Relaxed structures from a DFT study of CCCHCCO adsorbed on Cu(111)

They can include metastable forms and reference structures, such as a clean host or a free molecule. Learned potentials proposed many of the starting structures, and made any amorphous part.

A slab (C5Cu64HO), relaxed in rev-vdW-DF2 with the first 32 atoms held:
71
Lattice="10.2041 0 0 -5.102 8.837 0 0 0 22.5" pbc="T T F"
Cu 1.276 0.736 6
Cu 3.826 0.736 6
Cu 6.378 0.736 6
Cu 8.929 0.736 6
Cu 0 2.946 6
Cu 2.551 2.946 6
Cu 5.102 2.946 6
Cu 7.653 2.946 6
Cu -1.276 5.155 6
Cu 1.275 5.155 6
Cu 3.826 5.155 6
Cu 6.378 5.155 6
Cu -2.551 7.364 6
Cu 0 7.364 6
Cu 2.551 7.364 6
Cu 5.102 7.364 6
Cu 0 0 8.083
Cu 2.551 0 8.083
Cu 5.102 0 8.083
Cu 7.653 0 8.083
Cu -1.276 2.209 8.083
Cu 1.275 2.209 8.083
Cu 3.826 2.209 8.083
Cu 6.378 2.209 8.083
Cu -2.551 4.418 8.083
Cu 0 4.418 8.083
Cu 2.551 4.418 8.083
Cu 5.102 4.418 8.083
Cu -3.827 6.628 8.083
Cu -1.276 6.628 8.083
Cu 1.276 6.628 8.083
Cu 3.826 6.628 8.083
Cu -0.031 1.491 10.139
Cu 7.626 1.497 10.133
Cu 6.354 3.702 10.123
Cu -0.033 5.909 10.147
Cu 2.524 5.907 10.143
Cu 5.08 5.902 10.128
Cu 3.8 8.118 10.146
Cu 2.531 1.476 10.167
Cu 5.059 1.479 10.171
Cu -1.281 3.683 10.172
Cu 1.243 3.679 10.164
Cu 3.787 3.694 10.16
Cu -2.584 5.931 10.16
Cu -3.843 8.11 10.175
Cu -1.315 8.126 10.177
Cu 1.238 8.117 10.157
Cu 1.15 0.68 12.166
Cu 8.846 0.744 12.186
Cu 6.379 0.771 12.199
Cu 2.557 3.02 12.232
Cu 5.094 2.99 12.187
Cu 7.599 2.977 12.202
Cu -1.327 5.17 12.174
Cu 1.242 5.206 12.188
Cu 3.797 5.189 12.198
Cu 6.333 5.172 12.194
Cu 5.031 7.347 12.188
Cu -0.01 7.378 12.228
Cu 2.514 7.38 12.219
Cu 3.883 0.762 12.29
Cu -0.099 3.009 12.343
Cu -2.597 7.358 12.334
C 1.129 2.238 13.572
C 2.104 1.46 13.912
C -1.735 8.185 13.982
C 3.155 0.701 14.431
C -1.013 7.294 14.674
H 3.748 1.115 15.253
O -0.546 6.465 15.358

A slab (C5Cu64HO), relaxed in rev-vdW-DF2 with the first 32 atoms held:
71
Lattice="10.2041 0 0 -5.102 8.837 0 0 0 22.5" pbc="T T F"
Cu 1.276 0.736 6
Cu 3.826 0.736 6
Cu 6.378 0.736 6
Cu 8.929 0.736 6
Cu 0 2.946 6
Cu 2.551 2.946 6
Cu 5.102 2.946 6
Cu 7.653 2.946 6
Cu -1.276 5.155 6
Cu 1.275 5.155 6
Cu 3.826 5.155 6
Cu 6.378 5.155 6
Cu -2.551 7.364 6
Cu 0 7.364 6
Cu 2.551 7.364 6
Cu 5.102 7.364 6
Cu 0 0 8.083
Cu 2.551 0 8.083
Cu 5.102 0 8.083
Cu 7.653 0 8.083
Cu -1.276 2.209 8.083
Cu 1.275 2.209 8.083
Cu 3.826 2.209 8.083
Cu 6.378 2.209 8.083
Cu -2.551 4.418 8.083
Cu 0 4.418 8.083
Cu 2.551 4.418 8.083
Cu 5.102 4.418 8.083
Cu -3.827 6.628 8.083
Cu -1.276 6.628 8.083
Cu 1.276 6.628 8.083
Cu 3.826 6.628 8.083
Cu -0.033 1.493 10.146
Cu 3.794 3.7 10.139
Cu -2.573 5.906 10.128
Cu -0.031 5.902 10.124
Cu 2.515 5.902 10.133
Cu 5.073 5.905 10.146
Cu -3.855 8.115 10.143
Cu 2.536 1.502 10.164
Cu 5.088 1.489 10.168
Cu 7.611 1.494 10.177
Cu -1.329 3.69 10.161
Cu 1.27 3.686 10.171
Cu 6.36 3.691 10.176
Cu -1.307 8.13 10.16
Cu 1.247 8.134 10.172
Cu 3.793 8.123 10.155
Cu 1.213 0.74 12.188
Cu 3.763 0.696 12.233
Cu 8.912 0.736 12.225
Cu -0.044 2.982 12.173
Cu 5.084 3.081 12.166
Cu -1.316 5.184 12.194
Cu 1.217 5.188 12.201
Cu 3.776 5.222 12.186
Cu 6.355 5.224 12.188
Cu 2.521 7.345 12.199
Cu -2.597 7.372 12.198
Cu -0.045 7.35 12.187
Cu 5.068 7.387 12.219
Cu 6.383 0.674 12.29
Cu 2.44 3.002 12.338
Cu 7.631 2.985 12.337
C 3.716 2.327 13.571
C 4.875 1.869 13.917
C 7.334 1.825 13.986
C 6.056 1.34 14.438
C 8.468 1.637 14.675
H 5.991 0.619 15.26
O -0.782 1.64 15.355

A slab (C5Cu64HO), relaxed in rev-vdW-DF2 with the first 32 atoms held:
71
Lattice="10.2041 0 0 -5.102 8.837 0 0 0 22.5" pbc="T T F"
Cu 1.276 0.736 6
Cu 3.826 0.736 6
Cu 6.378 0.736 6
Cu 8.929 0.736 6
Cu 0 2.946 6
Cu 2.551 2.946 6
Cu 5.102 2.946 6
Cu 7.653 2.946 6
Cu -1.276 5.155 6
Cu 1.275 5.155 6
Cu 3.826 5.155 6
Cu 6.378 5.155 6
Cu -2.551 7.364 6
Cu 0 7.364 6
Cu 2.551 7.364 6
Cu 5.102 7.364 6
Cu 0 0 8.083
Cu 2.551 0 8.083
Cu 5.102 0 8.083
Cu 7.653 0 8.083
Cu -1.276 2.209 8.083
Cu 1.275 2.209 8.083
Cu 3.826 2.209 8.083
Cu 6.378 2.209 8.083
Cu -2.551 4.418 8.083
Cu 0 4.418 8.083
Cu 2.551 4.418 8.083
Cu 5.102 4.418 8.083
Cu -3.827 6.628 8.083
Cu -1.276 6.628 8.083
Cu 1.276 6.628 8.083
Cu 3.826 6.628 8.083
Cu -0.023 1.489 10.133
Cu 7.63 1.49 10.123
Cu -1.3 3.694 10.132
Cu 3.798 3.691 10.146
Cu -2.587 5.896 10.131
Cu 2.522 5.904 10.145
Cu -3.866 8.11 10.128
Cu 2.556 1.464 10.197
Cu 5.066 1.477 10.154
Cu 1.249 3.697 10.152
Cu 6.344 3.721 10.176
Cu -0.033 5.945 10.191
Cu 5.072 5.905 10.165
Cu -1.296 8.122 10.168
Cu 1.237 8.114 10.154
Cu 3.816 8.099 10.175
Cu 6.399 0.785 12.147
Cu -2.571 7.388 12.093
Cu 1.215 0.773 12.172
Cu 8.896 0.758 12.203
Cu 2.506 2.943 12.226
Cu -0.04 2.959 12.214
Cu 5.053 2.953 12.186
Cu 7.622 2.966 12.2
Cu -1.305 5.135 12.166
Cu 3.726 5.133 12.195
Cu 1.222 5.173 12.225
Cu 2.5 7.373 12.198
Cu 6.292 5.124 12.327
Cu 5 7.374 12.327
Cu 3.833 0.746 12.384
Cu -0.023 7.419 12.379
C -3.834 6.677 13.563
C -0.794 8.417 14.146
C -2.882 7.198 14.259
C 5.317 0.182 14.79
C -1.839 7.779 14.908
O 6.196 0.728 15.334
H -1.795 7.758 16.001

A slab (C5Cu64HO), relaxed in rev-vdW-DF2 with the first 32 atoms held:
71
Lattice="10.2041 0 0 -5.102 8.837 0 0 0 22.5" pbc="T T F"
Cu 1.276 0.736 6
Cu 3.826 0.736 6
Cu 6.378 0.736 6
Cu 8.929 0.736 6
Cu 0 2.946 6
Cu 2.551 2.946 6
Cu 5.102 2.946 6
Cu 7.653 2.946 6
Cu -1.276 5.155 6
Cu 1.275 5.155 6
Cu 3.826 5.155 6
Cu 6.378 5.155 6
Cu -2.551 7.364 6
Cu 0 7.364 6
Cu 2.551 7.364 6
Cu 5.102 7.364 6
Cu 0 0 8.083
Cu 2.551 0 8.083
Cu 5.102 0 8.083
Cu 7.653 0 8.083
Cu -1.276 2.209 8.083
Cu 1.275 2.209 8.083
Cu 3.826 2.209 8.083
Cu 6.378 2.209 8.083
Cu -2.551 4.418 8.083
Cu 0 4.418 8.083
Cu 2.551 4.418 8.083
Cu 5.102 4.418 8.083
Cu -3.827 6.628 8.083
Cu -1.276 6.628 8.083
Cu 1.276 6.628 8.083
Cu 3.826 6.628 8.083
Cu 2.513 1.504 10.144
Cu 5.071 1.489 10.131
Cu -1.302 3.703 10.143
Cu 6.353 3.693 10.13
Cu -2.573 5.911 10.138
Cu -1.31 8.122 10.125
Cu 1.246 8.114 10.137
Cu -0.047 1.477 10.17
Cu 7.644 1.474 10.178
Cu 1.253 3.711 10.154
Cu 3.796 3.711 10.155
Cu 0.003 5.891 10.188
Cu 2.528 5.9 10.185
Cu 5.055 5.905 10.172
Cu -3.867 8.109 10.152
Cu 3.799 8.12 10.156
Cu 1.265 0.771 12.195
Cu 3.781 0.764 12.2
Cu 6.294 0.793 12.197
Cu 2.515 2.946 12.217
Cu 5.1 2.947 12.187
Cu -0.059 2.976 12.161
Cu 7.623 2.982 12.206
Cu -1.322 5.18 12.212
Cu 6.374 5.16 12.186
Cu -2.578 7.385 12.194
Cu -0.088 7.404 12.19
Cu 2.401 7.44 12.169
Cu 5.121 7.394 12.237
Cu 3.846 5.106 12.285
Cu 1.212 5.181 12.333
Cu 8.902 0.815 12.357
C 3.721 8.217 13.61
C 3.576 6.975 13.928
C 2.361 4.834 13.98
C 3.465 5.663 14.397
C 1.944 3.757 14.657
H 4.16 5.321 15.171
O 1.453 2.926 15.321

A slab (C5Cu64HO), relaxed in rev-vdW-DF2 with the first 32 atoms held:
71
Lattice="10.2041 0 0 -5.102 8.837 0 0 0 22.5" pbc="T T F"
Cu 1.276 0.736 6
Cu 3.826 0.736 6
Cu 6.378 0.736 6
Cu 8.929 0.736 6
Cu 0 2.946 6
Cu 2.551 2.946 6
Cu 5.102 2.946 6
Cu 7.653 2.946 6
Cu -1.276 5.155 6
Cu 1.275 5.155 6
Cu 3.826 5.155 6
Cu 6.378 5.155 6
Cu -2.551 7.364 6
Cu 0 7.364 6
Cu 2.551 7.364 6
Cu 5.102 7.364 6
Cu 0 0 8.083
Cu 2.551 0 8.083
Cu 5.102 0 8.083
Cu 7.653 0 8.083
Cu -1.276 2.209 8.083
Cu 1.275 2.209 8.083
Cu 3.826 2.209 8.083
Cu 6.378 2.209 8.083
Cu -2.551 4.418 8.083
Cu 0 4.418 8.083
Cu 2.551 4.418 8.083
Cu 5.102 4.418 8.083
Cu -3.827 6.628 8.083
Cu -1.276 6.628 8.083
Cu 1.276 6.628 8.083
Cu 3.826 6.628 8.083
Cu -0.02 1.488 10.144
Cu 5.074 1.492 10.146
Cu 7.631 1.492 10.144
Cu 1.252 3.692 10.144
Cu 6.341 3.706 10.136
Cu 2.527 5.909 10.139
Cu 5.078 5.91 10.133
Cu -1.306 8.111 10.149
Cu 1.246 8.111 10.15
Cu 3.801 8.114 10.141
Cu 2.518 1.487 10.152
Cu -1.304 3.716 10.175
Cu 3.776 3.689 10.172
Cu -2.565 5.891 10.18
Cu -0.054 5.892 10.175
Cu -3.86 8.145 10.177
Cu 3.834 0.734 12.196
Cu 6.351 0.75 12.215
Cu 8.875 0.73 12.184
Cu -0.101 2.981 12.153
Cu 5.065 2.962 12.209
Cu 7.566 2.959 12.185
Cu 1.273 5.211 12.155
Cu 3.797 5.18 12.205
Cu 6.318 5.174 12.206
Cu -2.592 7.396 12.182
Cu -0.026 7.391 12.206
Cu 2.524 7.385 12.21
Cu 5.065 7.374 12.205
Cu 1.248 0.723 12.334
Cu 2.554 2.95 12.281
Cu -1.326 5.186 12.418
C 1.16 2.211 13.583
C 0.478 3.048 14.281
C -0.988 4.976 14.402
C -0.18 3.996 15.021
C -1.65 5.929 15.054
O -2.273 6.8 15.524
H -0.057 3.989 16.11
